Relaxed structures from a DFT study of star-C4 adsorbed on Ru/Si-terminated CsCl-type RuSi(110)

They can include metastable forms and reference structures, such as a clean host or a free molecule. Learned potentials proposed many of the starting structures, and made any amorphous part.

A slab (C4Ru32Si32), relaxed in rev-vdW-DF2 with the first 32 atoms held:
68
Lattice="10.1525 0 0 -3.3842 9.5719 0 0 0 20" pbc="T T F"
Ru 0.846 1.196 6
Si 3.384 1.196 6
Ru 5.922 1.196 6
Si 8.46 1.196 6
Si 0 3.59 6
Ru 2.538 3.59 6
Si 5.076 3.59 6
Ru 7.614 3.59 6
Ru -0.846 5.982 6
Si 1.692 5.982 6
Ru 4.23 5.982 6
Si 6.768 5.982 6
Si -1.692 8.375 6
Ru 0.846 8.375 6
Si 3.384 8.375 6
Ru 5.922 8.375 6
Si 0 0 8.072
Ru 2.538 0 8.072
Si 5.076 0 8.072
Ru 7.614 0 8.072
Ru -0.846 2.393 8.072
Si 1.692 2.393 8.072
Ru 4.23 2.393 8.072
Si 6.768 2.393 8.072
Si -1.692 4.786 8.072
Ru 0.846 4.786 8.072
Si 3.384 4.786 8.072
Ru 5.922 4.786 8.072
Ru -2.538 7.179 8.072
Si 0 7.179 8.072
Ru 2.538 7.179 8.072
Si 5.076 7.179 8.072
Ru 5.944 1.181 9.984
Ru 7.63 3.637 10.042
Ru 0.806 8.346 10.043
Si 3.353 1.111 10.109
Ru 2.523 3.602 10.145
Si 5.147 3.647 10.109
Ru -0.869 5.999 10.076
Ru 5.931 8.371 10.084
Ru 0.868 1.201 10.171
Si 8.409 1.194 10.203
Si -0.023 3.612 10.171
Si 1.663 5.997 10.171
Ru 4.235 5.961 10.171
Si 6.78 5.997 10.183
Si -1.702 8.361 10.184
Si 3.369 8.425 10.203
Ru 4.42 2.259 11.91
Ru 9.227 2.388 12.14
Ru 0.706 4.885 12.139
Ru 7.606 7.185 12.134
Ru 2.517 7.254 12.14
Ru 2.705 0.015 12.221
Ru 5.966 4.623 12.22
Ru 4.28 9.536 12.167
Si 0.06 0.028 12.276
Si 1.463 2.575 12.34
Si 8.37 4.726 12.277
Si 3.135 4.941 12.341
Si 5.07 7.11 12.278
Si 0.027 7.285 12.277
Si 5.217 0.006 12.917
Si 6.811 2.257 12.915
C 2.861 1.828 13.309
C 4.308 3.874 13.308
C 5.268 1.662 13.869
C 4.065 2.511 13.887

A slab (C4Ru32Si32), relaxed in rev-vdW-DF2 with the first 32 atoms held:
68
Lattice="10.1525 0 0 -3.3842 9.5719 0 0 0 20" pbc="T T F"
Ru 0.846 1.196 6
Si 3.384 1.196 6
Ru 5.922 1.196 6
Si 8.46 1.196 6
Si 0 3.59 6
Ru 2.538 3.59 6
Si 5.076 3.59 6
Ru 7.614 3.59 6
Ru -0.846 5.982 6
Si 1.692 5.982 6
Ru 4.23 5.982 6
Si 6.768 5.982 6
Si -1.692 8.375 6
Ru 0.846 8.375 6
Si 3.384 8.375 6
Ru 5.922 8.375 6
Si 0 0 8.072
Ru 2.538 0 8.072
Si 5.076 0 8.072
Ru 7.614 0 8.072
Ru -0.846 2.393 8.072
Si 1.692 2.393 8.072
Ru 4.23 2.393 8.072
Si 6.768 2.393 8.072
Si -1.692 4.786 8.072
Ru 0.846 4.786 8.072
Si 3.384 4.786 8.072
Ru 5.922 4.786 8.072
Ru -2.538 7.179 8.072
Si 0 7.179 8.072
Ru 2.538 7.179 8.072
Si 5.076 7.179 8.072
Ru 0.85 1.203 10.083
Ru 5.934 1.238 10.094
Si 8.496 1.202 10.136
Ru 2.529 3.58 10.122
Ru 7.647 3.575 10.125
Ru -0.834 5.947 10.072
Ru 4.155 6.017 10.111
Si 6.791 5.989 10.139
Ru 5.953 8.341 10.054
Si -1.695 8.353 10.133
Ru 0.833 8.357 10.082
Si 0.013 3.595 10.194
Si 5.018 3.628 10.177
Si 1.681 5.977 10.177
Si 3.327 8.406 10.176
Si 3.422 1.2 10.265
Ru 2.447 0 12.121
Si 6.577 2.615 12.138
Ru 0.853 4.827 12.144
Ru 5.919 4.884 12.074
Ru -2.46 7.117 12.099
Ru 4.416 9.449 12.089
Ru 9.323 2.267 12.19
Ru 4.182 2.466 12.249
Si 0.044 7.229 12.184
Si 1.615 2.39 12.259
Si 8.462 4.726 12.27
Si 3.4 4.91 12.299
Si 5.191 7.171 12.303
Ru 2.59 7.36 12.254
Si -3.324 9.443 12.274
C 7.618 1.587 13.313
C 2.858 9.045 13.477
Si 0.887 9.381 13.495
C 5.138 1.434 13.755
C 6.485 0.874 13.862
